Relaxed structures from a DFT study of Ti on Si's site at the Lomer edge dislocation in Si (Fd-3m)

They can include metastable forms and reference structures, such as a clean host or a free molecule. Learned potentials proposed many of the starting structures, and made any amorphous part.

The defect in the dipole's cell (Si559Ti), relaxed in r2SCAN:
560
Lattice="19.118 -19.3038 -1.9265 19.1181 19.3038 1.9234 0 0 15.3992" pbc="T T T"
Si 19.208 -17.245 0
Si 21.222 -15.864 -0.001
Si 17.405 -15.83 0.004
Si 15.893 -11.681 -0.001
Si 19.629 -11.738 -0.001
Si 23.466 -11.735 -0.001
Si 12.126 -11.558 -0.001
Si 25.445 -10.373 0
Si 10.194 -10.294 -0.001
Si 14.049 -10.295 -0.001
Si 17.781 -10.32 -0.001
Si 21.55 -10.344 -0.002
Si 8.274 -6.475 0
Si 12.113 -6.474 -0.001
Si 15.821 -6.312 -0.001
Si 19.521 -6.196 -0.001
Si 23.386 -6.167 -0.001
Si 27.319 -6.065 0.003
Si 31.306 -6.065 0.004
Si 10.193 -5.24 -0.001
Si 6.493 -5.025 0
Si 13.894 -5.024 -0.001
Si 17.57 -4.816 -0.002
Si 21.382 -4.806 -0.002
Si 25.27 -4.734 -0.006
Si 29.312 -4.676 0.008
Si 33.354 -4.735 -0.007
Si 9.003 -1.246 -0.001
Si 11.384 -1.246 0
Si 5.418 -0.765 0
Si 14.968 -0.764 -0.001
Si 1.554 -0.707 0.001
Si 18.834 -0.707 0
Si 22.698 -0.66 0.001
Si 35.927 -0.659 -0.001
Si 26.594 -0.505 0.004
Si 32.032 -0.504 0.004
Si 18.855 -18.591 1.923
Si 17.586 -14.479 1.927
Si 21.397 -14.495 1.924
Si 19.536 -13.103 1.925
Si 23.397 -13.135 1.924
Si 15.826 -12.994 1.924
Si 10.194 -9.014 1.924
Si 14.048 -9.011 1.924
Si 17.78 -8.985 1.924
Si 21.547 -8.955 1.924
Si 25.439 -8.943 1.927
Si 29.312 -8.926 1.922
Si 8.262 -7.749 1.925
Si 12.124 -7.748 1.924
Si 15.89 -7.624 1.924
Si 19.622 -7.562 1.924
Si 23.464 -7.569 1.924
Si 27.362 -7.497 1.931
Si 10.193 -3.994 1.924
Si 6.585 -3.724 1.925
Si 13.802 -3.724 1.924
Si 17.382 -3.46 1.923
Si 21.206 -3.434 1.923
Si 25.152 -3.338 1.92
Si 33.473 -3.339 1.92
Si 29.313 -3.092 1.884
Si 8.505 -2.479 1.924
Si 11.881 -2.479 1.925
Si 4.99 -2.099 1.925
Si 15.396 -2.098 1.923
Si 19.189 -2.051 1.923
Si 23.045 -2.016 1.922
Si 35.579 -2.016 1.921
Si 27.037 -1.88 1.906
Si 31.588 -1.88 1.906
Si 7.942 1.895 1.925
Si 12.445 1.895 1.925
Si 3.944 2.023 1.926
Si 16.444 2.023 1.925
Si 20.298 2.058 1.925
Si 24.083 2.116 1.935
Si 34.542 2.117 1.934
Si 27.624 2.475 1.917
Si 31.001 2.475 1.919
Si 10.193 3.111 1.925
Si 6.047 3.344 1.925
Si 14.339 3.343 1.925
Si 18.283 3.439 1.925
Si 22.102 3.472 1.929
Si 25.7 3.72 1.922
Si 32.925 3.721 1.922
Si 29.313 3.991 1.922
Si 8.256 7.482 1.925
Si 12.131 7.482 1.925
Si 16.039 7.568 1.925
Si 19.878 7.565 1.925
Si 23.613 7.622 1.923
Si 27.38 7.745 1.923
Si 10.194 8.924 1.925
Si 14.061 8.93 1.926
Si 17.955 8.958 1.925
Si 21.724 8.984 1.924
Si 25.457 9.008 1.924
Si 23.684 12.991 1.923
Si 16.12 13.136 1.925
Si 19.983 13.107 1.925
Si 18.123 14.498 1.924
Si 21.935 14.487 1.924
Si 19.202 -17.248 3.848
Si 21.218 -15.867 3.848
Si 17.394 -15.84 3.848
Si 15.892 -11.681 3.849
Si 19.63 -11.736 3.849
Si 23.467 -11.734 3.85
Si 12.125 -11.558 3.849
Si 10.194 -10.294 3.849
Si 14.048 -10.295 3.849
Si 17.781 -10.32 3.849
Si 21.551 -10.344 3.849
Si 8.273 -6.474 3.849
Si 12.113 -6.474 3.849
Si 15.823 -6.311 3.849
Si 19.526 -6.194 3.848
Si 23.393 -6.164 3.847
Si 27.348 -6.028 3.842
Si 31.277 -6.028 3.842
Si 10.193 -5.24 3.849
Si 6.491 -5.025 3.849
Si 13.896 -5.024 3.849
Si 17.574 -4.816 3.848
Si 21.389 -4.805 3.848
Si 25.283 -4.735 3.845
Si 33.341 -4.736 3.845
Si 29.312 -4.561 3.831
Si 9.003 -1.246 3.849
Si 11.384 -1.246 3.849
Si 5.414 -0.766 3.85
Si 14.972 -0.765 3.849
Si 1.545 -0.709 3.85
Si 18.842 -0.709 3.849
Si 22.715 -0.665 3.848
Si 35.909 -0.664 3.847
Si 26.658 -0.542 3.844
Si 31.967 -0.542 3.843
Si 7.547 0.544 3.849
Si 12.838 0.545 3.849
Si 3.608 0.669 3.85
Si 16.779 0.669 3.849
Si 20.651 0.713 3.848
Si 24.521 0.77 3.848
Si 34.104 0.771 3.847
Si 28.12 1.244 3.845
Si 30.504 1.244 3.846
Si 10.193 4.573 3.85
Si 6.171 4.741 3.85
Si 14.216 4.741 3.85
Si 25.608 5.022 3.847
Si 33.016 5.022 3.847
Si 29.313 5.236 3.847
Si 23.68 6.31 3.848
Si 27.392 6.47 3.848
Si 31.233 6.471 3.847
Si 17.958 10.348 3.85
Si 21.726 10.319 3.849
Si 25.458 10.292 3.848
Si 19.883 11.741 3.849
Si 23.615 11.68 3.848
Si 22.123 15.843 3.849
Si 18.299 15.869 3.849
Si 20.316 17.252 3.848
Si 25.445 -10.371 3.852
Si 18.108 4.809 3.85
Si 21.921 4.824 3.853
Si 8.232 6.036 3.85
Si 12.155 6.036 3.85
Si 16.108 6.167 3.851
Si 19.97 6.2 3.851
Si 14.068 10.36 3.854
Si 16.042 11.734 3.85
Si 12.145 11.806 3.858
Si 18.855 -18.591 5.773
Si 17.585 -14.48 5.769
Si 21.396 -14.496 5.772
Si 19.535 -13.104 5.771
Si 23.395 -13.138 5.772
Si 15.825 -12.994 5.773
Si 10.194 -9.014 5.774
Si 14.048 -9.011 5.773
Si 17.781 -8.984 5.773
Si 21.55 -8.952 5.773
Si 25.449 -8.928 5.772
Si 29.312 -8.92 5.772
Si 8.262 -7.749 5.774
Si 12.125 -7.748 5.774
Si 15.891 -7.624 5.773
Si 19.624 -7.561 5.773
Si 23.467 -7.565 5.772
Si 27.377 -7.473 5.772
Si 10.193 -3.994 5.774
Si 6.584 -3.724 5.774
Si 13.803 -3.723 5.774
Si 17.385 -3.46 5.773
Si 21.211 -3.435 5.773
Si 25.159 -3.339 5.772
Si 33.466 -3.339 5.772
Si 29.313 -3.1 5.771
Si 8.505 -2.479 5.774
Si 11.882 -2.479 5.774
Si 4.989 -2.099 5.775
Si 15.398 -2.098 5.773
Si 19.193 -2.052 5.773
Si 23.05 -2.018 5.773
Si 35.573 -2.018 5.772
Si 27.052 -1.889 5.772
Si 31.573 -1.889 5.772
Si 7.941 1.895 5.774
Si 12.446 1.895 5.774
Si 3.941 2.022 5.774
Si 16.446 2.022 5.774
Si 20.304 2.055 5.773
Si 24.099 2.102 5.773
Si 34.525 2.103 5.771
Si 27.623 2.476 5.771
Si 31.002 2.475 5.773
Si 10.193 3.11 5.774
Si 6.046 3.343 5.774
Si 14.34 3.342 5.774
Si 18.287 3.437 5.773
Si 22.112 3.463 5.774
Si 25.701 3.721 5.773
Si 32.923 3.721 5.772
Si 29.313 3.99 5.772
Si 8.257 7.485 5.775
Si 12.13 7.485 5.775
Si 16.038 7.569 5.777
Si 19.876 7.567 5.774
Si 23.614 7.622 5.773
Si 27.381 7.745 5.773
Si 10.194 8.929 5.775
Si 14.06 8.931 5.779
Si 17.954 8.959 5.775
Si 21.724 8.984 5.773
Si 25.457 9.008 5.773
Si 23.682 12.992 5.773
Si 16.114 13.139 5.773
Si 19.979 13.109 5.774
Si 18.116 14.499 5.773
Si 21.931 14.487 5.773
Si 19.207 -17.246 7.696
Si 21.222 -15.865 7.696
Si 17.404 -15.831 7.693
Si 15.893 -11.681 7.698
Si 19.629 -11.738 7.696
Si 23.467 -11.734 7.694
Si 12.126 -11.558 7.698
Si 25.445 -10.372 7.692
Si 10.194 -10.294 7.699
Si 14.049 -10.295 7.698
Si 17.781 -10.32 7.698
Si 21.55 -10.345 7.696
Si 8.274 -6.475 7.699
Si 12.113 -6.474 7.698
Si 15.823 -6.311 7.698
Si 19.526 -6.194 7.697
Si 23.393 -6.164 7.698
Si 27.348 -6.028 7.703
Si 31.276 -6.028 7.703
Si 10.193 -5.24 7.699
Si 6.491 -5.025 7.699
Si 13.896 -5.024 7.698
Si 17.574 -4.816 7.698
Si 21.389 -4.805 7.698
Si 25.283 -4.735 7.699
Si 33.341 -4.736 7.699
Si 29.312 -4.56 7.711
Si 9.003 -1.246 7.698
Si 11.384 -1.246 7.699
Si 5.414 -0.766 7.699
Si 14.972 -0.765 7.698
Si 1.545 -0.709 7.699
Si 18.842 -0.709 7.698
Si 22.715 -0.665 7.698
Si 35.909 -0.665 7.696
Si 26.658 -0.542 7.7
Si 31.967 -0.542 7.7
Si 7.547 0.544 7.699
Si 12.838 0.544 7.698
Si 3.608 0.668 7.699
Si 16.779 0.669 7.698
Si 20.651 0.713 7.698
Si 24.521 0.77 7.698
Si 34.104 0.771 7.696
Si 28.12 1.244 7.698
Si 30.504 1.244 7.699
Si 10.193 4.572 7.699
Si 6.171 4.741 7.698
Si 14.216 4.74 7.699
Si 18.109 4.807 7.698
Si 21.921 4.824 7.694
Si 25.609 5.022 7.698
Si 33.016 5.022 7.697
Si 29.312 5.235 7.697
Si 8.232 6.036 7.699
Si 12.154 6.036 7.699
Si 16.11 6.165 7.698
Si 19.971 6.2 7.696
Si 23.68 6.309 7.698
Si 27.392 6.47 7.697
Si 31.232 6.471 7.697
Si 17.955 10.35 7.699
Si 21.724 10.32 7.698
Si 25.457 10.292 7.698
Si 14.057 10.375 7.698
Si 16.039 11.737 7.699
Si 19.88 11.742 7.698
Si 23.614 11.68 7.698
Si 12.129 11.83 7.699
Si 22.12 15.843 7.698
Si 18.295 15.869 7.698
Si 20.312 17.251 7.698
Si 18.865 -18.588 9.622
Si 17.586 -14.48 9.621
Si 21.398 -14.495 9.621
Si 19.536 -13.103 9.622
Si 23.397 -13.135 9.621
Si 15.827 -12.994 9.623
Si 10.194 -9.014 9.623
Si 14.048 -9.012 9.623
Si 17.78 -8.985 9.622
Si 21.547 -8.955 9.621
Si 25.439 -8.943 9.617
Si 29.312 -8.926 9.623
Si 8.262 -7.75 9.624
Si 12.124 -7.749 9.623
Si 15.89 -7.624 9.623
Si 19.622 -7.562 9.622
Si 23.463 -7.569 9.621
Si 27.361 -7.496 9.614
Si 10.193 -3.994 9.624
Si 6.585 -3.724 9.624
Si 13.802 -3.724 9.623
Si 17.382 -3.46 9.622
Si 21.206 -3.435 9.623
Si 25.152 -3.339 9.624
Si 33.473 -3.339 9.625
Si 8.505 -2.479 9.623
Si 11.881 -2.479 9.624
Si 4.991 -2.099 9.624
Si 15.396 -2.098 9.623
Si 19.189 -2.052 9.623
Si 23.044 -2.017 9.624
Si 35.579 -2.016 9.623
Si 27.036 -1.881 9.637
Si 31.588 -1.881 9.637
Si 7.942 1.895 9.623
Si 12.445 1.895 9.623
Si 3.944 2.022 9.623
Si 16.444 2.022 9.622
Si 20.298 2.057 9.622
Si 24.083 2.116 9.611
Si 34.541 2.116 9.61
Si 27.624 2.475 9.626
Si 31.001 2.475 9.627
Si 10.193 3.111 9.623
Si 6.047 3.343 9.623
Si 14.339 3.343 9.623
Si 18.284 3.438 9.623
Si 22.102 3.472 9.618
Si 25.7 3.72 9.623
Si 32.924 3.721 9.622
Si 29.312 3.991 9.623
Si 8.257 7.485 9.622
Si 12.13 7.485 9.622
Si 16.039 7.568 9.621
Si 19.877 7.565 9.622
Si 23.613 7.622 9.622
Si 27.38 7.745 9.622
Si 10.194 8.93 9.623
Si 14.06 8.932 9.618
Si 17.955 8.958 9.622
Si 21.724 8.984 9.622
Si 25.457 9.008 9.622
Si 23.682 12.992 9.622
Si 16.114 13.139 9.624
Si 19.979 13.109 9.623
Si 18.116 14.499 9.624
Si 21.931 14.487 9.623
Si 29.312 -3.092 9.658
Si 19.209 -17.245 11.548
Si 21.223 -15.864 11.547
Si 17.403 -15.832 11.548
Si 15.893 -11.681 11.548
Si 19.629 -11.738 11.547
Si 23.467 -11.735 11.546
Si 12.126 -11.558 11.548
Si 25.445 -10.373 11.545
Si 10.194 -10.294 11.548
Si 14.049 -10.295 11.548
Si 17.782 -10.32 11.548
Si 21.55 -10.345 11.547
Si 8.274 -6.475 11.549
Si 12.113 -6.475 11.548
Si 15.821 -6.312 11.548
Si 19.521 -6.196 11.546
Si 23.386 -6.168 11.546
Si 27.321 -6.063 11.541
Si 31.304 -6.064 11.541
Si 10.193 -5.24 11.549
Si 6.493 -5.025 11.549
Si 13.894 -5.025 11.548
Si 17.57 -4.816 11.547
Si 21.382 -4.806 11.547
Si 29.313 -4.671 11.534
Si 9.003 -1.246 11.548
Si 11.383 -1.247 11.549
Si 5.418 -0.765 11.549
Si 14.968 -0.764 11.547
Si 1.554 -0.707 11.548
Si 18.834 -0.707 11.547
Si 22.698 -0.66 11.546
Si 35.926 -0.66 11.544
Si 26.594 -0.504 11.54
Si 32.03 -0.505 11.539
Si 7.55 0.545 11.548
Si 12.836 0.545 11.548
Si 3.613 0.67 11.549
Si 16.773 0.67 11.547
Si 20.64 0.715 11.547
Si 24.488 0.795 11.535
Si 34.137 0.795 11.534
Si 10.193 4.573 11.548
Si 6.171 4.742 11.548
Si 14.216 4.741 11.548
Si 18.108 4.809 11.547
Si 21.92 4.823 11.546
Si 25.607 5.022 11.548
Si 33.017 5.022 11.547
Si 29.312 5.239 11.547
Si 8.232 6.036 11.547
Si 12.155 6.036 11.547
Si 16.108 6.168 11.547
Si 19.97 6.199 11.547
Si 23.679 6.31 11.547
Si 27.39 6.471 11.547
Si 31.234 6.471 11.546
Si 17.959 10.347 11.548
Si 21.726 10.319 11.547
Si 25.457 10.291 11.547
Si 14.068 10.36 11.543
Si 16.042 11.734 11.547
Si 19.883 11.741 11.547
Si 23.615 11.679 11.547
Si 12.145 11.807 11.541
Si 22.123 15.843 11.548
Si 18.3 15.869 11.548
Si 20.316 17.252 11.548
Si 25.27 -4.734 11.551
Si 33.354 -4.735 11.551
Si 28.116 1.237 11.551
Si 30.508 1.237 11.552
Si 18.866 -18.588 13.474
Si 17.586 -14.48 13.474
Si 21.398 -14.495 13.473
Si 19.536 -13.103 13.473
Si 23.397 -13.136 13.472
Si 15.827 -12.993 13.473
Si 10.194 -9.014 13.473
Si 14.048 -9.012 13.473
Si 17.78 -8.985 13.473
Si 21.547 -8.955 13.472
Si 25.44 -8.943 13.472
Si 29.312 -8.933 13.472
Si 8.262 -7.749 13.474
Si 12.124 -7.749 13.473
Si 15.89 -7.624 13.473
Si 19.622 -7.562 13.472
Si 23.464 -7.569 13.472
Si 27.366 -7.5 13.471
Si 10.193 -3.995 13.474
Si 6.588 -3.725 13.474
Si 13.799 -3.725 13.473
Si 17.371 -3.461 13.472
Si 21.177 -3.438 13.472
Si 25.083 -3.331 13.472
Si 33.542 -3.332 13.472
Ti 29.313 -2.998 13.475
Si 8.507 -2.479 13.473
Si 11.88 -2.479 13.474
Si 4.997 -2.098 13.474
Si 15.389 -2.097 13.473
Si 19.173 -2.05 13.473
Si 23.002 -2.018 13.473
Si 35.622 -2.017 13.471
Si 26.909 -1.834 13.472
Si 31.717 -1.833 13.471
Si 7.942 1.896 13.473
Si 12.444 1.896 13.473
Si 3.945 2.023 13.474
Si 16.443 2.023 13.473
Si 20.298 2.059 13.473
Si 24.085 2.114 13.473
Si 34.54 2.115 13.471
Si 27.625 2.48 13.472
Si 31 2.479 13.473
Si 10.193 3.112 13.473
Si 6.048 3.344 13.473
Si 14.339 3.343 13.473
Si 18.283 3.44 13.473
Si 22.103 3.471 13.473
Si 25.699 3.721 13.473
Si 32.925 3.721 13.472
Si 29.313 3.995 13.472
Si 8.256 7.483 13.473
Si 12.131 7.482 13.473
Si 16.039 7.568 13.473
Si 19.877 7.565 13.473
Si 23.612 7.622 13.472
Si 27.38 7.745 13.472
Si 10.194 8.924 13.472
Si 14.061 8.93 13.471
Si 17.955 8.958 13.473
Si 21.724 8.984 13.472
Si 25.457 9.008 13.472
Si 23.684 12.991 13.472
Si 16.121 13.136 13.473
Si 19.984 13.107 13.472
Si 18.124 14.498 13.473
Si 21.935 14.487 13.473
Si 7.55 0.545 15.399
Si 12.836 0.545 15.399
Si 3.613 0.67 15.4
Si 16.773 0.67 15.398
Si 20.64 0.716 15.399
Si 24.488 0.795 15.411
Si 34.137 0.797 15.409
Si 28.116 1.236 15.392
Si 30.509 1.236 15.393
Si 10.193 4.573 15.399
Si 6.171 4.741 15.399
Si 14.216 4.74 15.399
Si 18.108 4.809 15.398
Si 21.921 4.823 15.399
Si 25.607 5.022 15.397
Si 33.017 5.023 15.396
Si 29.313 5.239 15.398
Si 8.232 6.036 15.398
Si 12.155 6.035 15.398
Si 16.108 6.167 15.399
Si 19.97 6.2 15.399
Si 23.679 6.31 15.397
Si 27.391 6.471 15.398
Si 31.234 6.472 15.397
Si 17.959 10.347 15.399
Si 21.726 10.319 15.398
Si 25.458 10.291 15.398
Si 14.066 10.361 15.398
Si 16.042 11.734 15.398
Si 19.883 11.741 15.398
Si 23.615 11.68 15.397
Si 12.14 11.804 15.398
Si 22.134 15.842 15.398
Si 18.329 15.866 15.398
Si 20.332 17.253 15.398
